Relaxed structures from a DFT study of O on As's site next to interstitial H in GaAs (F-43m)

They can include metastable forms, forms that only their symmetry keeps from distorting, and reference structures, such as a clean host or a free molecule. Many lattices were held, and may come from another functional. Learned potentials proposed many of the starting structures, and made any amorphous part.

A supercell with the defect (107 As, 108 Ga, 1 H and 1 O atoms), relaxed in r2SCAN:
217
Lattice="0 0 -17.0037 17.0042 0 0 0 -17.0043 0" pbc="T T T"
Ga 5.717 -16.967 -16.965
Ga 8.525 -14.158 -17
Ga 2.873 -14.122 -16.965
Ga 5.681 -11.314 -17.001
As 1.415 -4.125 -15.701
As 15.713 -1.419 -15.702
As 7.125 -15.559 -15.558
As 12.776 -15.6 -15.6
As 15.6 -12.762 -15.595
As 4.28 -12.713 -15.558
As 9.937 -12.747 -15.583
As 1.419 -9.912 -15.587
As 7.091 -9.901 -15.584
As 12.764 -9.916 -15.591
As 4.238 -7.061 -15.601
As 9.922 -7.074 -15.591
As 15.6 -7.066 -15.597
As 7.076 -4.239 -15.594
As 12.772 -4.239 -15.597
As 9.926 -1.415 -15.587
As 1.48 -15.547 -15.546
As 4.293 -1.356 -15.545
Ga 8.524 -17.002 -14.157
Ga 0.006 -14.163 -14.161
Ga 5.687 -14.152 -14.151
Ga 11.359 -14.174 -14.174
Ga 2.838 -11.314 -14.157
Ga 8.512 -11.326 -14.169
Ga 14.178 -11.342 -14.18
Ga 0.003 -8.488 -14.177
Ga 5.664 -8.479 -14.174
Ga 11.338 -8.5 -14.178
Ga 8.497 -5.661 -14.179
Ga 14.176 -5.663 -14.178
Ga 2.824 -5.59 -14.244
Ga 0.006 -2.828 -14.181
Ga 5.678 -2.829 -14.161
Ga 11.351 -2.832 -14.177
Ga 14.249 -0.011 -14.245
Ga 2.873 -16.967 -14.122
As 15.599 -15.595 -12.763
As 12.764 -12.754 -12.754
As 9.924 -9.914 -12.752
As 15.594 -9.921 -12.763
As 7.084 -7.074 -12.754
As 12.755 -7.083 -12.763
As 1.425 -7.04 -12.795
As 4.244 -4.239 -12.762
As 9.918 -4.244 -12.763
As 15.593 -4.244 -12.761
As 1.425 -1.409 -12.756
As 12.798 -1.409 -12.795
As 4.28 -15.559 -12.713
As 9.937 -15.584 -12.747
As 1.428 -12.75 -12.75
As 7.098 -12.74 -12.74
As 4.255 -9.901 -12.747
As 7.089 -1.407 -12.749
Ga 5.681 -17.002 -11.314
Ga 2.838 -14.158 -11.314
Ga 8.512 -14.17 -11.326
Ga 14.178 -14.181 -11.341
Ga 0.003 -11.34 -11.339
Ga 5.669 -11.326 -11.326
Ga 11.341 -11.339 -11.338
Ga 2.83 -8.474 -11.349
Ga 8.5 -8.498 -11.338
Ga 14.169 -8.509 -11.349
Ga 0.004 -5.664 -11.345
Ga 5.659 -5.661 -11.341
Ga 11.33 -5.669 -11.349
Ga 2.833 -2.825 -11.334
Ga 8.5 -2.831 -11.338
Ga 14.175 -2.831 -11.345
Ga 0.009 -0.001 -11.334
Ga 11.364 -0.005 -11.348
As 1.419 -15.587 -9.913
As 7.091 -15.584 -9.901
As 12.764 -15.592 -9.916
As 9.924 -12.753 -9.914
As 15.594 -12.763 -9.921
As 4.255 -12.747 -9.901
As 1.424 -9.927 -9.928
As 7.086 -9.914 -9.914
As 12.755 -9.922 -9.922
As 4.247 -7.074 -9.916
As 9.916 -7.083 -9.923
As 15.588 -7.092 -9.936
As 12.746 -4.25 -9.935
As 1.417 -4.249 -9.921
As 7.076 -4.244 -9.92
As 4.251 -1.415 -9.913
As 9.912 -1.41 -9.927
As 15.59 -1.417 -9.92
Ga 0.003 -14.178 -8.488
Ga 5.664 -14.174 -8.479
Ga 11.339 -14.179 -8.5
Ga 14.169 -11.351 -8.508
Ga 2.831 -11.348 -8.474
Ga 8.5 -11.339 -8.498
Ga 5.661 -8.5 -8.5
Ga 11.33 -8.509 -8.509
Ga 16.999 -8.524 -8.524
Ga 2.829 -5.659 -8.494
Ga 8.489 -5.669 -8.508
Ga 14.157 -5.682 -8.528
Ga 5.661 -2.832 -8.487
Ga 11.316 -2.839 -8.522
Ga 16.999 -2.84 -8.501
Ga 2.827 -0.007 -8.492
Ga 8.49 -0.005 -8.474
Ga 14.18 -0.006 -8.493
As 4.238 -15.6 -7.062
As 9.922 -15.592 -7.075
As 15.6 -15.598 -7.067
As 7.084 -12.754 -7.074
As 12.755 -12.763 -7.083
As 4.247 -9.916 -7.074
As 9.916 -9.922 -7.083
As 15.587 -9.936 -7.094
As 1.412 -7.115 -7.115
As 7.076 -7.083 -7.083
As 12.745 -7.093 -7.094
As 9.903 -4.25 -7.093
As 15.567 -4.272 -7.114
As 4.241 -4.239 -7.067
As 1.41 -1.423 -7.078
As 12.726 -1.422 -7.112
As 1.425 -12.793 -7.041
As 7.044 -1.409 -7.04
Ga 8.497 -14.181 -5.661
Ga 14.176 -14.178 -5.662
Ga 11.33 -11.351 -5.669
Ga 0.003 -11.346 -5.664
Ga 5.658 -11.342 -5.661
Ga 2.829 -8.493 -5.659
Ga 8.489 -8.509 -5.669
Ga 14.156 -8.529 -5.683
Ga 5.661 -5.663 -5.662
Ga 11.311 -5.682 -5.682
Ga 16.972 -5.725 -5.723
Ga 14.118 -2.865 -5.72
Ga 8.493 -2.831 -5.663
Ga 11.346 -0.006 -5.659
Ga 2.824 -14.243 -5.591
Ga 2.797 -2.845 -5.636
Ga 5.593 -0.011 -5.59
Ga 16.995 -0.036 -5.635
As 12.745 -9.936 -4.251
As 9.903 -7.092 -4.251
As 15.566 -7.116 -4.273
As 1.358 -4.319 -4.32
As 12.725 -4.271 -4.271
As 15.523 -1.474 -4.316
As 7.075 -15.595 -4.239
As 12.772 -15.598 -4.238
As 4.244 -12.762 -4.239
As 9.917 -12.764 -4.244
As 15.594 -12.76 -4.245
As 1.417 -9.92 -4.249
As 7.075 -9.92 -4.244
As 4.241 -7.066 -4.238
As 7.077 -4.244 -4.245
As 9.918 -1.417 -4.249
As 1.417 -15.7 -4.127
As 4.135 -1.419 -4.125
Ga 14.116 -5.724 -2.866
Ga 16.891 -2.952 -2.949
Ga 0.005 -14.183 -2.829
Ga 5.677 -14.163 -2.828
Ga 11.351 -14.178 -2.831
Ga 2.833 -11.335 -2.825
Ga 8.499 -11.34 -2.831
Ga 14.175 -11.346 -2.831
Ga 5.661 -8.488 -2.832
Ga 11.315 -8.524 -2.84
Ga 16.999 -8.502 -2.84
Ga 8.493 -5.664 -2.831
Ga 2.797 -5.635 -2.845
Ga 5.656 -2.828 -2.829
Ga 11.337 -2.84 -2.84
Ga 8.504 -0.002 -2.825
Ga 14.203 -0.036 -2.844
Ga 2.773 -0.059 -2.502
H 0.785 -2.077 -2.055
As 15.519 -4.318 -1.476
As 15.712 -15.701 -1.417
As 9.926 -15.587 -1.415
As 4.292 -15.547 -1.354
As 1.425 -12.757 -1.41
As 12.797 -12.793 -1.409
As 7.088 -12.75 -1.407
As 4.251 -9.912 -1.415
As 9.911 -9.927 -1.41
As 15.589 -9.92 -1.417
As 1.41 -7.078 -1.424
As 12.724 -7.113 -1.423
As 7.043 -7.04 -1.409
As 9.918 -4.249 -1.417
As 4.137 -4.124 -1.42
As 7.082 -1.409 -1.409
As 12.76 -1.423 -1.424
O 1.952 -0.882 -0.882
Ga 2.774 -2.503 -0.06
Ga 0.332 -0.059 -0.06
Ga 14.248 -14.243 -0.01
Ga 0.009 -11.335 -0.002
Ga 11.364 -11.348 -0.004
Ga 2.827 -8.492 -0.007
Ga 8.49 -8.474 -0.004
Ga 14.18 -8.493 -0.005
Ga 11.345 -5.659 -0.005
Ga 5.594 -5.59 -0.011
Ga 16.994 -5.635 -0.037
Ga 8.504 -2.826 -0.001
Ga 14.202 -2.845 -0.037
Ga 11.347 -0.007 -0.007
